Relaxed structures from a DFT study of interstitial H in amorphous InGaZnO4 (cooled at 3 K/ps)

They can include metastable forms and reference structures, such as a clean host or a free molecule. Learned potentials proposed many of the starting structures, and made any amorphous part.

A periodic cell (24 Ga, 24 In, 96 O and 24 Zn atoms), relaxed in r2SCAN:
168
Lattice="12.8775 0 0 0 12.8775 0 0 0 12.8775" pbc="T T T"
O 5.343 4.394 0.344
O 5.466 1.492 0.425
O 10.735 10.774 0.531
O 8.437 8.94 0.587
O 10.043 1.123 0.658
O 11.167 7.233 0.654
O 1.281 10.165 0.768
Zn 11.797 0.604 0.951
In 3.328 4.777 0.992
Zn 9.229 12.168 0.964
O 5.953 8.52 1.122
In 3.434 11.192 1.142
Ga 7.673 7.28 1.219
Zn 10.326 8.928 1.164
O 9.749 4.499 1.275
Zn 12.465 10.792 1.409
O 0.667 1.319 1.485
In 2.243 8.243 1.462
O 5.563 11.596 1.476
O 3.603 6.691 1.72
Ga 6.086 0.485 1.811
In 8.835 2.525 1.763
O 1.474 4.244 1.822
In 7.067 10.198 1.824
Ga 10.541 6.028 1.885
O 7.847 0.654 2.224
Zn 6.117 4.682 2.159
O 9.252 7.294 2.475
O 6.71 6.45 2.591
O 8.787 11.052 2.565
Ga 0.966 2.712 2.67
O 0.789 7.5 2.66
O 3.601 9.399 2.661
O 11.894 12.347 2.737
O 7.158 3.277 2.777
O 11.618 9.471 2.783
O 2.569 12.01 2.805
Zn 0.665 5.608 2.941
In 5.027 7.754 2.91
O 4.28 4.234 3.038
Zn 0.902 12.804 3.107
O 11.621 5.455 3.233
O 5.207 1.03 3.342
Ga 4.214 2.5 3.579
O 2.407 2.108 3.727
O 9.826 2.614 3.739
Ga 12.874 8.625 3.814
O 6.706 9.032 3.801
In 10.537 10.931 3.774
O 12.444 2.711 3.885
Zn 8.115 12.61 3.874
Zn 11.145 1.141 4.109
Ga 10.889 4.128 4.29
In 8.491 7.858 4.272
In 2.98 10.713 4.326
Zn 3.542 5.306 4.587
O 1.65 5.484 4.623
O 6.554 11.744 4.62
In 7.896 3.329 4.663
O 1.105 9.881 4.65
O 9.839 12.643 4.75
O 9.223 4.945 4.849
O 4.695 6.927 4.838
O 0.827 0.305 5.045
O 9.479 9.556 5.008
Ga 6.208 10.094 5.27
In 5.623 0.497 5.476
Ga 2.399 1.278 5.452
O 4.366 2.251 5.504
O 12.522 7.832 5.465
O 7.605 1.466 5.606
O 6.326 4.504 5.632
O 3.486 12.592 5.576
O 4.376 9.928 5.691
Ga 1.025 6.641 5.838
Zn 12.764 2.628 5.942
O 11.665 4.207 5.992
Ga 6.058 6.299 5.982
O 7.769 7.081 6.028
O 11.817 10.608 6.227
O 11.371 1.248 6.321
Zn 3.933 8.149 6.488
Ga 0.55 9.375 6.462
Ga 5.038 3.579 6.613
O 3.732 4.831 6.565
Zn 8.925 5.457 6.627
O 2.046 8.005 6.632
Ga 10.027 10.2 6.646
In 9.335 0.827 6.678
In 12.649 12.498 6.686
O 1.611 2.368 6.78
O 6.959 9.876 6.942
O 1.485 10.984 7.228
Zn 2.144 4.217 7.443
O 0.707 5.682 7.416
O 5.45 7.316 7.405
In 3.493 11.722 7.501
O 9.487 11.778 7.507
O 5.649 12.616 7.495
Ga 11.831 5.076 7.592
Zn 7.747 8.263 7.714
O 10.295 6.023 7.916
O 9.611 8.958 7.894
O 5.813 2.734 8.007
O 9.084 2.443 8.121
O 7.749 4.99 8.143
Ga 6.261 10.989 8.237
O 0.086 8.803 8.32
O 0.232 0.179 8.725
O 3.281 0.511 8.743
Zn 1.368 7.267 8.668
Ga 7.439 3.285 8.802
O 4.553 10.421 8.783
O 11.983 3.751 8.889
Zn 1.745 1.603 9.031
In 0.584 10.861 9.129
In 5.293 1.061 9.245
Ga 10.287 3.192 9.308
O 2.316 3.623 9.3
Ga 8.995 6.065 9.348
O 3.149 6.948 9.309
In 5.222 6.789 9.383
In 11.061 8.758 9.39
Ga 9.34 11.366 9.361
O 7.473 11.544 9.443
O 7.541 7.343 9.472
O 11.465 10.919 9.509
O 7.092 2.058 10.217
O 9.195 4.444 10.223
O 5.341 4.826 10.212
O 0.578 6.244 10.232
O 9.913 12.863 10.255
In 11.893 0.704 10.422
Ga 3.732 3.929 10.492
O 10.145 7.181 10.509
In 0.548 4.121 10.631
O 9.486 9.927 10.607
O 1.938 10.481 10.565
Zn 3.871 10.852 10.598
O 0.769 1.97 10.868
O 4.386 2.253 10.939
O 10.583 2.352 10.932
O 5.113 12.424 10.864
Zn 2.626 6.659 11.133
In 8.286 8.367 11.303
O 12.322 9.038 11.328
O 6.483 9.508 11.28
Zn 6.829 11.399 11.305
In 8.718 1.174 11.485
O 4.772 7.171 11.503
Zn 11.127 10.771 11.548
In 12.125 6.877 11.736
O 2.656 4.718 11.823
Ga 1.188 9.468 11.891
O 11.947 4.772 11.995
Zn 6.009 5.701 11.966
Ga 4.363 0.755 12.061
Zn 6.258 2.899 12.142
In 9.973 4.116 12.148
O 12.494 12.548 12.151
Ga 5.2 8.745 12.318
Zn 1.248 0.826 12.445
O 7.696 6.526 12.408
O 1.625 7.725 12.399
O 3.793 9.903 12.392
O 7.886 12.41 12.466
O 8.168 2.917 12.602
O 2.908 12.828 12.73
